Relaxed structures from a DFT study of Sb on N's site at the prismatic stacking fault on (11-20) in GaN (P63mc)

They can include metastable forms and reference structures, such as a clean host or a free molecule. Learned potentials proposed many of the starting structures, and made any amorphous part.

A guest at one site (Ga120N119Sb), relaxed in r2SCAN:
240
Lattice="10.3685 0 0 0 11.0286 0 -2.5921 0 24.0629" pbc="T T T"
Ga -0.006 0.927 0.719
N 3.229 0.926 0.71
Ga 5.18 0.928 0.727
N 8.412 0.925 0.726
N 0.635 4.609 0.714
Ga 2.587 4.612 0.707
N 5.821 4.609 0.72
Ga 7.772 4.607 0.722
Ga -0.006 6.444 0.723
N 3.228 6.445 0.721
Ga 5.18 6.444 0.727
N 8.412 6.442 0.728
N 0.635 10.121 0.722
Ga 2.587 10.121 0.72
N 5.82 10.12 0.727
Ga 7.772 10.118 0.727
N 0.635 1.858 2.298
Ga 2.586 1.863 2.277
N 5.823 1.858 2.306
Ga 7.772 1.855 2.306
Ga -0.007 3.694 2.302
N 3.229 3.696 2.289
Ga 5.181 3.694 2.307
N 8.411 3.69 2.311
N 0.635 7.371 2.308
Ga 2.588 7.376 2.302
N 5.821 7.371 2.312
Ga 7.772 7.367 2.314
Ga -0.005 9.205 2.312
N 3.228 9.209 2.31
Ga 5.181 9.206 2.317
N 8.412 9.203 2.317
N 3.235 0.942 3.848
Ga -0.008 0.939 3.883
Ga 5.185 0.939 3.89
N 8.411 0.938 3.894
N 0.634 4.62 3.885
Ga 2.586 4.634 3.86
N 5.822 4.621 3.889
Ga 7.772 4.616 3.897
Ga -0.006 6.455 3.898
N 3.227 6.469 3.893
Ga 5.181 6.457 3.902
N 8.412 6.452 3.904
N 0.635 10.133 3.898
Ga 2.588 10.142 3.89
N 5.822 10.131 3.903
Ga 7.773 10.129 3.902
Ga 2.594 1.883 5.397
N 3.227 3.723 5.438
N 0.642 1.863 5.467
N 5.816 1.864 5.476
Ga 7.765 1.863 5.478
Ga -0.007 3.701 5.476
Ga 5.181 3.706 5.479
N 8.412 3.697 5.488
N 0.635 7.38 5.485
Ga 2.588 7.422 5.468
N 5.823 7.38 5.49
Ga 7.773 7.378 5.492
Ga -0.004 9.212 5.489
N 3.231 9.247 5.486
Ga 5.181 9.215 5.495
N 8.413 9.213 5.494
Ga -0.032 0.907 7.024
N 8.412 0.923 7.046
N 3.242 0.959 6.974
Ga 2.583 4.74 6.972
Ga 5.205 0.939 7.075
N 0.633 4.633 7.052
N 5.827 4.626 7.061
Ga 7.769 4.635 7.068
Ga -0.01 6.462 7.076
Ga 5.182 6.46 7.08
N 8.41 6.469 7.086
N 3.235 6.551 7.056
N 0.646 10.118 7.084
N 5.813 10.121 7.095
Ga 7.764 10.127 7.082
Ga 2.595 10.154 7.087
Ga 2.451 2.045 8.324
N 3.241 3.839 8.493
N 0.544 1.864 8.601
N 5.953 1.87 8.603
Ga 5.189 3.671 8.646
Ga 7.877 1.88 8.652
Ga -0.011 3.718 8.66
N 8.43 3.726 8.66
N 0.652 7.362 8.677
Ga 2.599 7.401 8.699
N 5.826 7.37 8.681
Ga 7.773 7.379 8.693
Ga 0.013 9.186 8.68
N 3.237 9.247 8.704
Ga 5.183 9.202 8.704
N 8.439 9.2 8.66
N 0.662 4.548 10.23
N 5.826 4.543 10.225
Ga 2.612 4.555 10.211
Ga 7.77 4.587 10.234
Ga 0.009 6.452 10.243
N 3.244 6.495 10.247
Ga 5.185 6.451 10.241
N 8.431 6.496 10.249
Ga 0.052 0.934 10.262
Ga 5.578 0.953 10.26
N 8.455 0.967 10.26
N 0.643 10.047 10.265
N 5.896 10.032 10.265
Ga 2.58 10.131 10.29
Ga 7.836 10.057 10.253
Sb 3.277 1.714 10.551
N 8.43 4.517 12.085
Ga 0.011 4.558 12.087
N 3.237 4.571 12.122
Ga 5.176 4.565 12.088
Ga 2.591 6.434 12.103
Ga 7.782 6.432 12.101
N 0.647 6.476 12.099
N 5.842 6.472 12.095
Ga -0.022 10.006 12.121
N 8.433 9.974 12.1
Ga 5.202 10.091 12.116
N 0.527 0.863 12.219
N 5.976 0.89 12.199
Ga 7.889 0.87 12.17
N 3.245 9.965 12.156
Ga 2.421 0.706 12.544
Ga 7.761 3.643 13.644
Ga -0.029 1.848 13.739
Ga 5.199 1.811 13.68
N 8.422 1.83 13.728
Ga 2.601 3.625 13.659
N 0.651 3.655 13.66
N 5.815 3.653 13.655
Ga -0.008 7.327 13.669
N 3.242 7.287 13.696
Ga 5.182 7.334 13.658
N 8.418 7.314 13.677
N 0.65 9.146 13.698
Ga 2.593 9.08 13.721
Ga 7.757 9.132 13.669
N 5.817 9.16 13.684
N 3.245 1.797 13.867
N 8.409 4.561 15.248
N 0.638 0.894 15.309
N 5.818 0.896 15.292
Ga 7.76 0.882 15.289
N 3.225 4.55 15.27
Ga -0.008 4.576 15.255
Ga 5.173 4.575 15.254
N 0.634 6.406 15.263
Ga 2.585 6.374 15.276
N 5.818 6.408 15.257
Ga 7.766 6.392 15.262
Ga -0.01 10.09 15.272
N 3.223 10.067 15.29
Ga 5.177 10.091 15.272
N 8.408 10.077 15.254
Ga 2.588 0.876 15.412
N 0.632 3.655 16.847
N 5.819 3.659 16.846
Ga 7.771 3.654 16.843
Ga -0.007 7.329 16.848
Ga 5.179 7.328 16.846
N 8.41 7.328 16.843
Ga 7.771 9.164 16.849
Ga -0.013 1.821 16.881
N 3.237 1.825 16.942
Ga 5.184 1.822 16.874
N 8.408 1.817 16.865
Ga 2.587 3.652 16.864
N 3.226 7.319 16.853
N 0.632 9.165 16.858
Ga 2.584 9.151 16.874
N 5.819 9.166 16.856
N -1.958 4.58 18.431
Ga -0.007 4.582 18.434
N 3.227 4.582 18.446
Ga 5.179 4.581 18.435
N 0.634 6.416 18.44
Ga 2.586 6.413 18.447
N 5.819 6.417 18.44
Ga 7.77 6.416 18.436
N -1.959 10.092 18.436
Ga -0.007 10.091 18.444
Ga 5.179 10.092 18.443
N 0.633 0.898 18.461
Ga 2.584 0.895 18.496
N 5.822 0.898 18.458
Ga 7.77 0.899 18.451
N 3.226 10.088 18.453
N -1.958 1.831 20.03
Ga -0.008 1.831 20.036
Ga 5.18 1.829 20.037
N 0.635 3.665 20.024
Ga 2.587 3.666 20.034
N 5.819 3.666 20.026
Ga 7.77 3.667 20.022
N -1.958 7.343 20.021
Ga -0.006 7.342 20.024
N 3.227 7.342 20.029
Ga 5.179 7.342 20.025
N 0.634 9.177 20.032
Ga 2.586 9.175 20.04
N 5.819 9.177 20.033
Ga 7.77 9.178 20.027
N 3.23 1.833 20.059
N 0.635 0.912 21.618
Ga 2.586 0.913 21.634
N 5.82 0.912 21.622
Ga 7.77 0.914 21.616
N -1.958 4.595 21.606
Ga -0.006 4.595 21.606
N 3.228 4.595 21.615
Ga 5.179 4.593 21.611
N 0.635 6.429 21.613
Ga 2.587 6.429 21.618
N 5.819 6.428 21.616
Ga 7.771 6.43 21.612
N -1.958 10.107 21.611
Ga -0.006 10.106 21.614
N 3.227 10.107 21.62
Ga 5.179 10.106 21.616
N -1.957 1.845 23.196
Ga -0.006 1.844 23.192
N 3.229 1.845 23.208
Ga 5.18 1.842 23.202
N 0.636 3.679 23.192
Ga 2.588 3.68 23.201
N 5.819 3.678 23.201
Ga 7.77 3.68 23.195
N -1.957 7.358 23.196
Ga -0.005 7.358 23.195
N 3.228 7.357 23.201
Ga 5.179 7.356 23.2
N 0.635 9.192 23.202
Ga 2.587 9.191 23.207
N 5.82 9.191 23.206
Ga 7.771 9.193 23.201

A guest at one site (Ga120N119Sb), relaxed in r2SCAN:
240
Lattice="10.3685 0 0 0 11.0286 0 -2.5921 0 24.0629" pbc="T T T"
Ga -0.008 0.919 0.713
N 3.226 0.917 0.705
Ga 5.178 0.92 0.718
N 8.41 0.918 0.715
N 0.633 4.601 0.705
Ga 2.584 4.602 0.682
N 5.82 4.601 0.713
Ga 7.769 4.599 0.711
Ga -0.008 6.436 0.713
N 3.226 6.436 0.701
Ga 5.178 6.436 0.717
N 8.41 6.435 0.718
N 0.633 10.113 0.716
Ga 2.585 10.114 0.707
N 5.819 10.113 0.721
Ga 7.769 10.111 0.72
N 3.233 3.667 2.243
N 0.632 1.839 2.3
Ga 2.586 1.84 2.288
N 5.819 1.837 2.308
Ga 7.769 1.837 2.303
Ga -0.012 3.674 2.285
Ga 5.181 3.673 2.295
N 8.408 3.674 2.294
N 0.632 7.354 2.301
Ga 2.585 7.361 2.282
N 5.819 7.355 2.305
Ga 7.77 7.353 2.308
Ga -0.008 9.19 2.302
N 3.226 9.194 2.29
Ga 5.178 9.192 2.307
N 8.41 9.189 2.307
Ga 2.589 4.592 3.801
Ga -0.006 0.916 3.887
N 3.225 0.928 3.875
Ga 5.173 0.918 3.897
N 8.409 0.918 3.891
N 0.637 4.59 3.868
N 5.816 4.59 3.884
Ga 7.763 4.592 3.881
Ga -0.009 6.425 3.886
N 3.226 6.427 3.856
Ga 5.18 6.427 3.888
N 8.409 6.427 3.897
N 0.632 10.109 3.891
Ga 2.585 10.128 3.869
N 5.82 10.111 3.896
Ga 7.769 10.111 3.894
Ga -0.021 3.647 5.438
N 3.228 3.681 5.372
Ga 2.588 7.392 5.415
N 3.239 9.19 5.425
N 0.644 1.822 5.486
Ga 2.597 1.831 5.484
N 5.802 1.828 5.5
Ga 7.755 1.828 5.481
Ga 5.192 3.679 5.491
N 8.417 3.652 5.45
N 0.635 7.349 5.47
N 5.819 7.342 5.48
Ga 7.764 7.355 5.483
Ga -0.014 9.179 5.474
Ga 5.186 9.178 5.481
N 8.406 9.189 5.483
Ga 2.449 4.769 6.778
N 3.23 0.796 7.014
Ga -0.025 0.86 7.037
N 8.416 0.895 7.046
N 0.531 4.61 7.019
N 5.959 4.609 7.021
Ga 7.884 4.625 7.035
N 3.23 6.523 7.004
Ga 2.589 10.016 7.036
Ga 5.188 0.884 7.092
Ga 5.19 6.399 7.069
Ga -0.026 6.462 7.073
N 8.415 6.481 7.09
N 0.636 10.061 7.079
N 5.817 10.07 7.088
Ga 7.762 10.096 7.08
Ga 2.454 1.443 8.667
N 0.544 1.737 8.673
N 5.966 1.731 8.675
Ga 7.889 1.79 8.685
Ga 0.058 3.645 8.691
Ga 5.678 3.644 8.695
Sb 3.307 3.652 8.704
N 8.448 3.675 8.678
N 0.652 7.328 8.675
Ga 2.598 7.326 8.683
N 5.815 7.317 8.674
Ga 7.759 7.369 8.698
N 3.233 9.149 8.658
Ga 5.175 9.145 8.689
Ga -0.001 9.154 8.692
N 8.421 9.192 8.677
N 3.256 0.771 10.244
Ga 5.201 0.885 10.219
Ga -0.011 0.871 10.276
N 8.44 0.936 10.277
N 0.525 4.58 10.313
N 5.989 4.584 10.315
Ga 7.911 4.618 10.29
Ga 5.183 6.45 10.265
Ga -0.01 6.505 10.276
N 8.434 6.551 10.281
Ga 2.606 9.938 10.3
N 0.656 9.988 10.277
N 5.84 10.001 10.262
Ga 7.777 10.061 10.261
N 3.235 6.621 10.351
Ga 2.428 4.743 10.574
Ga 2.602 0.882 12.093
Ga 7.766 0.921 12.109
N 0.662 0.951 12.106
N 5.822 0.963 12.087
Ga 5.212 4.619 12.129
N 0.669 6.541 12.129
N 5.826 6.532 12.124
Ga 7.757 6.49 12.125
N 8.426 10.041 12.116
Ga -0.001 10.069 12.127
Ga 5.185 10.075 12.113
Ga -0.027 4.643 12.184
N 8.431 4.599 12.165
Ga 2.618 6.614 12.205
N 3.245 9.999 12.154
N 3.266 4.697 12.279
N 3.228 1.843 13.645
Ga -0.001 1.86 13.644
Ga 5.175 1.861 13.639
N 8.419 1.84 13.659
N 0.647 3.687 13.692
Ga 2.591 3.679 13.713
N 5.825 3.685 13.682
Ga 7.766 3.665 13.674
Ga -0.012 7.39 13.692
Ga 5.188 7.395 13.694
N 8.417 7.365 13.696
N 0.641 9.208 13.706
Ga 2.583 9.206 13.736
N 5.835 9.214 13.694
Ga 7.772 9.186 13.68
N 3.253 7.411 13.785
N 5.816 0.947 15.246
N 0.632 0.945 15.252
Ga 2.582 0.938 15.259
Ga 7.766 0.925 15.255
Ga -0.011 4.61 15.279
N 3.227 4.596 15.307
Ga 5.174 4.612 15.271
N 8.409 4.593 15.268
N 0.632 6.443 15.271
Ga 2.583 6.425 15.307
N 5.822 6.444 15.272
Ga 7.769 6.427 15.272
Ga -0.013 10.143 15.276
N 3.23 10.145 15.297
Ga 5.179 10.143 15.271
N 8.409 10.122 15.267
N 8.409 1.846 16.841
Ga -0.008 1.852 16.844
N 3.226 1.851 16.849
Ga 5.178 1.854 16.842
N 5.818 9.204 16.849
Ga 7.769 9.199 16.85
N 0.633 3.685 16.856
Ga 2.585 3.682 16.877
N 5.819 3.687 16.852
Ga 7.769 3.681 16.853
Ga -0.007 7.367 16.854
N 3.226 7.368 16.874
Ga 5.178 7.366 16.855
N 8.41 7.362 16.85
N 0.634 9.204 16.85
Ga 2.586 9.204 16.866
N 0.633 0.927 18.429
Ga 2.586 0.927 18.435
N 5.817 0.928 18.429
Ga 7.769 0.926 18.43
N -1.959 4.606 18.437
Ga -0.009 4.607 18.438
Ga 5.178 4.607 18.439
N 0.633 6.442 18.438
N 5.819 6.442 18.44
Ga 7.769 6.441 18.437
N -1.959 10.119 18.436
Ga -0.008 10.121 18.437
N 3.227 10.122 18.449
Ga 5.178 10.121 18.438
N 3.227 4.609 18.454
Ga 2.585 6.443 18.452
N -1.959 1.846 20.017
Ga -0.007 1.846 20.016
N 3.226 1.847 20.022
Ga 5.177 1.846 20.019
N 0.634 3.68 20.016
Ga 2.585 3.682 20.03
N 5.818 3.681 20.021
Ga 7.768 3.682 20.019
N -1.959 7.363 20.022
Ga -0.008 7.363 20.021
N 3.227 7.365 20.034
Ga 5.178 7.362 20.026
N 0.634 9.197 20.02
Ga 2.585 9.199 20.03
N 5.818 9.197 20.023
Ga 7.769 9.198 20.022
N 0.634 0.923 21.6
Ga 2.585 0.924 21.608
N 5.818 0.923 21.605
Ga 7.769 0.924 21.603
N -1.959 4.604 21.603
Ga -0.008 4.603 21.597
N 3.227 4.604 21.612
Ga 5.177 4.602 21.607
N 0.634 6.437 21.602
Ga 2.585 6.439 21.613
N 5.818 6.437 21.61
Ga 7.769 6.439 21.606
N -1.959 10.118 21.607
Ga -0.007 10.118 21.604
N 3.226 10.119 21.614
Ga 5.177 10.117 21.609
N -1.959 1.844 23.19
Ga -0.007 1.843 23.185
N 3.226 1.844 23.196
Ga 5.177 1.842 23.193
N 0.635 3.676 23.172
Ga 2.586 3.679 23.192
N 5.818 3.677 23.19
Ga 7.768 3.678 23.185
N -1.959 7.36 23.191
Ga -0.007 7.36 23.184
N 3.226 7.36 23.197
Ga 5.177 7.358 23.196
N 0.634 9.193 23.186
Ga 2.586 9.195 23.197
N 5.818 9.193 23.195
Ga 7.769 9.195 23.192

A guest at one site (Ga120N119Sb), relaxed in r2SCAN:
240
Lattice="10.3685 0 0 0 11.0286 0 -2.5921 0 24.0629" pbc="T T T"
N 3.234 0.916 0.646
Ga -0.012 0.922 0.693
Ga 5.182 0.921 0.703
N 8.408 0.921 0.703
N 0.633 4.603 0.706
Ga 2.585 4.61 0.688
N 5.819 4.604 0.711
Ga 7.77 4.6 0.714
Ga -0.008 6.439 0.711
N 3.226 6.444 0.701
Ga 5.179 6.441 0.717
N 8.41 6.437 0.716
N 0.633 10.116 0.71
Ga 2.586 10.117 0.7
N 5.819 10.114 0.718
Ga 7.77 10.113 0.713
Ga 2.589 1.844 2.2
N 0.637 1.842 2.275
N 5.817 1.842 2.292
Ga 7.764 1.841 2.289
Ga -0.009 3.677 2.292
N 3.226 3.68 2.264
Ga 5.18 3.679 2.296
N 8.409 3.677 2.304
N 0.632 7.362 2.299
Ga 2.585 7.381 2.28
N 5.82 7.363 2.305
Ga 7.77 7.361 2.303
Ga -0.005 9.197 2.299
N 3.225 9.21 2.291
Ga 5.174 9.199 2.31
N 8.409 9.196 2.303
Ga -0.022 0.901 3.846
N 3.231 0.935 3.765
Ga 2.588 4.652 3.82
N 3.239 6.45 3.839
Ga 5.192 0.935 3.901
N 8.416 0.902 3.859
N 0.635 4.606 3.874
N 5.819 4.598 3.886
Ga 7.764 4.605 3.888
Ga -0.015 6.435 3.882
Ga 5.186 6.435 3.891
N 8.405 6.439 3.892
N 0.646 10.105 3.897
Ga 2.599 10.114 3.901
N 5.801 10.111 3.912
Ga 7.755 10.107 3.894
Ga 2.455 2.025 5.164
N 0.532 1.874 5.425
N 5.96 1.872 5.432
N 3.23 3.788 5.411
N 3.231 9.083 5.445
Ga 7.889 1.869 5.451
Ga -0.022 3.727 5.483
Ga 5.192 3.666 5.481
N 8.417 3.73 5.496
N 0.637 7.32 5.488
Ga 2.592 7.272 5.457
N 5.816 7.329 5.5
Ga 7.764 7.341 5.494
Ga -0.021 9.152 5.456
Ga 5.192 9.178 5.514
N 8.417 9.17 5.46
Ga 0.064 0.909 7.093
Ga 5.656 0.904 7.092
N 8.446 0.931 7.096
Sb 3.273 0.954 7.119
N 0.643 4.584 7.094
Ga 2.593 4.586 7.086
N 5.802 4.572 7.095
Ga 7.752 4.617 7.09
Ga -0.006 6.421 7.092
N 3.22 6.428 7.1
Ga 5.17 6.412 7.094
N 8.409 6.449 7.098
Ga 2.453 9.754 7.087
N 0.53 10.016 7.097
N 5.962 10.018 7.097
Ga 7.891 10.066 7.093
Ga 7.884 1.887 8.745
Ga -0.023 3.715 8.709
Ga 5.193 3.652 8.714
N 8.424 3.733 8.689
N 0.647 7.321 8.698
Ga 2.592 7.301 8.741
N 5.826 7.331 8.688
Ga 7.765 7.359 8.706
Ga -0.017 9.139 8.746
N 3.241 9.099 8.739
Ga 5.193 9.167 8.686
N 8.428 9.173 8.727
N 0.545 1.876 8.762
N 5.966 1.873 8.757
N 3.244 3.799 8.762
Ga 2.449 2.068 9.062
Ga -0.019 0.914 10.304
Ga 5.208 0.958 10.264
N 8.433 0.954 10.293
N 5.834 4.549 10.27
N 0.661 4.554 10.274
Ga 7.768 4.594 10.265
Ga 2.601 4.667 10.311
Ga -0.007 6.451 10.274
N 3.259 6.527 10.327
Ga 5.194 6.458 10.27
N 8.425 6.496 10.27
N 0.668 10.052 10.266
Ga 2.611 10.108 10.257
N 5.816 10.062 10.251
Ga 7.761 10.09 10.264
N 3.258 1.029 10.408
N 0.654 0.948 12.14
Ga 7.778 0.916 12.132
N 5.843 0.962 12.122
N 8.431 4.538 12.109
Ga 0.002 4.581 12.12
N 3.246 4.557 12.146
Ga 5.186 4.587 12.12
Ga 7.78 6.45 12.12
N 0.65 6.494 12.121
N 5.843 6.494 12.118
N 3.244 10.023 12.119
N 8.429 10.033 12.109
Ga 0.004 10.073 12.12
Ga 5.181 10.091 12.11
Ga 2.596 0.894 12.201
Ga 2.592 6.471 12.157
N 3.242 1.835 13.72
N 8.42 1.831 13.681
Ga -0.007 1.851 13.672
Ga 5.184 1.854 13.667
N 0.643 3.674 13.676
Ga 2.587 3.654 13.676
N 5.829 3.678 13.676
Ga 7.772 3.654 13.658
N 8.42 7.344 13.682
Ga -0.009 7.367 13.673
N 3.243 7.351 13.71
Ga 5.184 7.372 13.669
N 0.645 9.185 13.685
Ga 2.588 9.164 13.678
N 5.828 9.195 13.676
Ga 7.769 9.166 13.664
N 0.634 0.922 15.262
Ga 2.583 0.906 15.288
N 5.82 0.924 15.26
Ga 7.767 0.905 15.263
Ga -0.01 4.603 15.259
N 3.226 4.586 15.267
Ga 5.175 4.605 15.26
N 8.41 4.585 15.252
N 0.634 6.434 15.26
Ga 2.584 6.416 15.278
N 5.819 6.437 15.259
Ga 7.767 6.416 15.263
Ga -0.01 10.12 15.262
N 3.226 10.104 15.264
Ga 5.176 10.121 15.259
N 8.41 10.101 15.254
Ga -0.008 1.841 16.843
Ga 5.179 1.841 16.845
N 8.41 1.837 16.841
N 0.634 3.676 16.84
N 5.819 3.677 16.842
Ga 7.77 3.672 16.84
N 8.41 7.35 16.841
Ga -0.007 7.354 16.843
Ga 5.179 7.355 16.844
N 0.634 9.189 16.841
Ga 2.586 9.185 16.848
N 5.818 9.191 16.841
Ga 7.77 9.186 16.841
N 3.228 1.838 16.858
Ga 2.586 3.672 16.85
N 3.227 7.351 16.851
N 0.635 0.917 18.424
Ga 2.586 0.917 18.438
N 5.819 0.918 18.43
Ga 7.769 0.917 18.427
N -1.958 4.597 18.425
Ga -0.007 4.599 18.425
N 3.227 4.598 18.433
Ga 5.178 4.598 18.429
N 0.634 6.433 18.428
Ga 2.586 6.432 18.436
N 5.819 6.434 18.431
Ga 7.77 6.432 18.429
N -1.958 10.11 18.427
Ga -0.007 10.111 18.427
N 3.226 10.11 18.433
Ga 5.178 10.111 18.429
N -1.959 1.842 20.009
Ga -0.007 1.842 20.002
N 3.228 1.843 20.018
Ga 5.178 1.841 20.014
N 0.634 3.677 20.008
Ga 2.586 3.677 20.017
N 5.818 3.677 20.015
Ga 7.769 3.678 20.012
N -1.958 7.356 20.013
Ga -0.007 7.356 20.012
N 3.227 7.356 20.019
Ga 5.178 7.355 20.017
N 0.634 9.19 20.011
Ga 2.586 9.191 20.019
N 5.818 9.191 20.016
Ga 7.77 9.191 20.014
N 0.636 0.918 21.579
Ga 2.587 0.921 21.6
N 5.818 0.919 21.598
Ga 7.768 0.921 21.593
N -1.959 4.602 21.596
Ga -0.007 4.603 21.59
N 3.227 4.602 21.601
Ga 5.178 4.6 21.601
N 0.635 6.436 21.596
Ga 2.586 6.436 21.605
N 5.818 6.435 21.604
Ga 7.769 6.436 21.6
N -1.958 10.114 21.599
Ga -0.006 10.113 21.595
N 3.226 10.114 21.605
Ga 5.177 10.112 21.602
Ga -0.008 1.847 23.15
N -1.959 1.846 23.174
N 3.228 1.846 23.183
Ga 5.178 1.844 23.182
N 0.634 3.682 23.172
Ga 2.587 3.681 23.187
N 5.818 3.68 23.189
Ga 7.769 3.682 23.182
N -1.959 7.358 23.186
Ga -0.007 7.359 23.178
N 3.227 7.358 23.191
Ga 5.178 7.356 23.191
N 0.634 9.192 23.18
Ga 2.586 9.193 23.192
N 5.818 9.192 23.189
Ga 7.769 9.193 23.186

A guest at one site (Ga120N119Sb), relaxed in r2SCAN:
240
Lattice="10.3685 0 0 0 11.0286 0 -2.5921 0 24.0629" pbc="T T T"
Ga 2.59 4.596 0.61
Ga -0.004 0.922 0.708
N 3.225 0.933 0.699
Ga 5.174 0.924 0.718
N 8.41 0.921 0.711
N 0.638 4.596 0.685
N 5.818 4.596 0.702
Ga 7.765 4.595 0.699
Ga -0.008 6.431 0.702
N 3.227 6.433 0.673
Ga 5.181 6.433 0.706
N 8.41 6.43 0.712
N 0.633 10.115 0.708
Ga 2.586 10.133 0.689
N 5.821 10.117 0.714
Ga 7.771 10.114 0.712
N 3.231 3.684 2.175
Ga 2.589 7.4 2.231
N 3.24 9.197 2.246
N 0.646 1.829 2.307
Ga 2.599 1.835 2.311
N 5.802 1.835 2.321
Ga 7.756 1.829 2.303
Ga -0.021 3.653 2.255
Ga 5.193 3.687 2.31
N 8.417 3.653 2.268
N 0.636 7.357 2.285
N 5.819 7.35 2.297
Ga 7.765 7.356 2.298
Ga -0.014 9.187 2.291
Ga 5.187 9.187 2.299
N 8.406 9.19 2.3
Ga 2.453 4.773 3.574
N 0.532 4.625 3.835
N 5.962 4.624 3.839
N 3.23 6.532 3.823
N 3.231 0.798 3.85
Ga -0.02 0.874 3.864
Ga 5.192 0.9 3.922
N 8.418 0.89 3.867
Ga 7.891 4.618 3.86
Ga 5.193 6.417 3.891
Ga -0.021 6.479 3.894
N 8.418 6.479 3.904
Ga 2.592 10.015 3.865
N 0.638 10.07 3.896
N 5.817 10.08 3.907
Ga 7.765 10.089 3.902
Ga 2.456 1.452 5.503
N 0.534 1.74 5.506
N 5.961 1.743 5.506
Ga 7.891 1.776 5.505
Ga 0.066 3.666 5.508
Sb 3.282 3.68 5.515
Ga 5.666 3.664 5.506
N 8.445 3.675 5.508
N 0.646 7.336 5.507
Ga 2.599 7.319 5.507
N 5.802 7.323 5.508
Ga 7.756 7.357 5.506
Ga -0.002 9.176 5.505
N 3.222 9.163 5.505
Ga 5.175 9.166 5.506
N 8.41 9.193 5.507
Ga -0.023 0.86 7.14
Ga 5.19 0.888 7.083
N 8.418 0.895 7.142
Ga 7.888 4.629 7.149
Ga 5.19 6.406 7.118
Ga -0.025 6.469 7.113
N 8.417 6.487 7.108
Ga 2.59 10.021 7.141
N 0.637 10.06 7.116
N 5.817 10.071 7.105
Ga 7.762 10.098 7.105
N 3.231 0.8 7.155
N 0.531 4.618 7.18
N 5.962 4.617 7.174
N 3.23 6.542 7.192
Ga 2.448 4.79 7.444
N 0.657 1.822 8.69
Ga 2.601 1.849 8.697
N 5.812 1.83 8.678
Ga 7.757 1.846 8.71
Ga 5.195 3.668 8.709
N 8.426 3.656 8.736
N 0.648 7.35 8.719
N 5.83 7.344 8.709
Ga 7.767 7.372 8.722
Ga -0.013 9.165 8.727
Ga 5.189 9.168 8.719
N 8.417 9.193 8.704
Ga -0.021 3.631 8.763
N 3.242 3.684 8.829
Ga 2.591 7.416 8.793
N 3.252 9.2 8.756
Ga 0.004 0.936 10.26
Ga 5.182 0.94 10.254
N 3.244 0.99 10.272
N 8.429 0.978 10.263
N 0.657 4.525 10.297
N 5.836 4.534 10.282
Ga 7.771 4.575 10.277
Ga 0.003 6.437 10.269
Ga 5.186 6.444 10.269
N 3.245 6.479 10.304
N 8.432 6.48 10.263
N 0.652 10.06 10.267
Ga 2.594 10.124 10.279
N 5.841 10.064 10.264
Ga 7.779 10.101 10.261
Ga 2.598 4.55 10.376
Ga 7.778 0.942 12.109
N 0.653 0.985 12.107
Ga 2.596 0.954 12.119
N 5.837 0.988 12.103
N 8.427 4.547 12.12
Ga -0.004 4.588 12.134
Ga 5.196 4.592 12.131
N 0.652 6.495 12.116
Ga 2.594 6.47 12.141
N 5.842 6.498 12.114
Ga 7.781 6.455 12.113
Ga 0.002 10.104 12.113
N 3.247 10.073 12.12
Ga 5.187 10.108 12.111
N 8.43 10.061 12.108
N 3.258 4.568 12.182
N 3.238 1.845 13.682
N 8.421 1.839 13.67
Ga -0.006 1.862 13.658
Ga 5.181 1.865 13.657
N 0.644 3.684 13.684
Ga 2.586 3.663 13.696
N 5.833 3.685 13.685
Ga 7.772 3.662 13.666
Ga -0.006 7.383 13.66
N 3.24 7.371 13.691
Ga 5.182 7.384 13.66
N 8.421 7.358 13.672
N 0.645 9.204 13.672
Ga 2.588 9.189 13.665
N 5.83 9.206 13.671
Ga 7.772 9.18 13.656
N 0.634 0.932 15.249
N 5.818 0.933 15.25
N 0.634 6.449 15.249
N 8.41 10.11 15.249
Ga 2.584 0.915 15.261
Ga 7.767 0.913 15.253
Ga -0.01 4.617 15.259
N 3.228 4.602 15.273
Ga 5.176 4.616 15.262
N 8.411 4.598 15.253
Ga 2.584 6.433 15.264
N 5.818 6.449 15.251
Ga 7.767 6.43 15.253
Ga -0.009 10.13 15.254
N 3.227 10.114 15.257
Ga 5.176 10.13 15.255
Ga -0.006 1.848 16.834
N 3.227 1.845 16.84
Ga 5.179 1.849 16.837
N 8.41 1.843 16.834
N 0.635 3.683 16.832
Ga 2.586 3.68 16.849
N 5.819 3.684 16.839
Ga 7.77 3.679 16.836
Ga -0.006 7.365 16.833
N 3.227 7.362 16.842
Ga 5.179 7.365 16.838
N 8.411 7.359 16.834
N 0.635 9.2 16.832
Ga 2.587 9.196 16.841
N 5.819 9.2 16.836
Ga 7.77 9.195 16.835
N 0.635 0.924 18.419
Ga 2.586 0.924 18.427
N 5.819 0.925 18.424
Ga 7.77 0.923 18.422
N -1.958 4.604 18.419
Ga -0.007 4.605 18.412
N 3.228 4.605 18.429
Ga 5.178 4.604 18.424
N 0.635 6.44 18.417
Ga 2.587 6.44 18.427
N 5.819 6.44 18.424
Ga 7.77 6.439 18.421
N -1.958 10.117 18.422
Ga -0.006 10.119 18.419
N 3.227 10.118 18.427
Ga 5.178 10.118 18.424
N -1.958 1.845 20.008
Ga -0.005 1.845 20.004
N 3.226 1.845 20.014
Ga 5.178 1.844 20.011
N 0.636 3.678 19.987
Ga 2.587 3.681 20.01
N 5.819 3.679 20.007
Ga 7.769 3.68 20.002
N -1.958 7.361 20.006
Ga -0.006 7.363 19.999
N 3.227 7.362 20.011
Ga 5.178 7.36 20.011
N 0.635 9.196 20.002
Ga 2.587 9.197 20.012
N 5.818 9.196 20.01
Ga 7.77 9.196 20.008
N 0.635 0.92 21.588
Ga 2.587 0.922 21.6
N 5.819 0.921 21.597
Ga 7.77 0.922 21.594
N -1.959 4.604 21.584
Ga -0.007 4.605 21.559
N 3.229 4.604 21.593
Ga 5.178 4.602 21.592
N 0.635 6.44 21.58
Ga 2.587 6.439 21.596
N 5.818 6.438 21.597
Ga 7.769 6.439 21.592
N -1.958 10.115 21.595
Ga -0.006 10.117 21.587
N 3.227 10.116 21.6
Ga 5.178 10.114 21.599
N 0.642 3.671 23.118
N -1.959 1.843 23.182
Ga -0.005 1.843 23.172
N 3.227 1.841 23.19
Ga 5.178 1.84 23.185
Ga 2.591 3.677 23.176
N 5.816 3.677 23.175
Ga 7.765 3.677 23.165
N -1.959 7.358 23.18
Ga -0.006 7.365 23.161
N 3.227 7.36 23.184
Ga 5.179 7.356 23.187
N 0.634 9.199 23.172
Ga 2.587 9.196 23.187
N 5.818 9.192 23.187
Ga 7.77 9.194 23.182
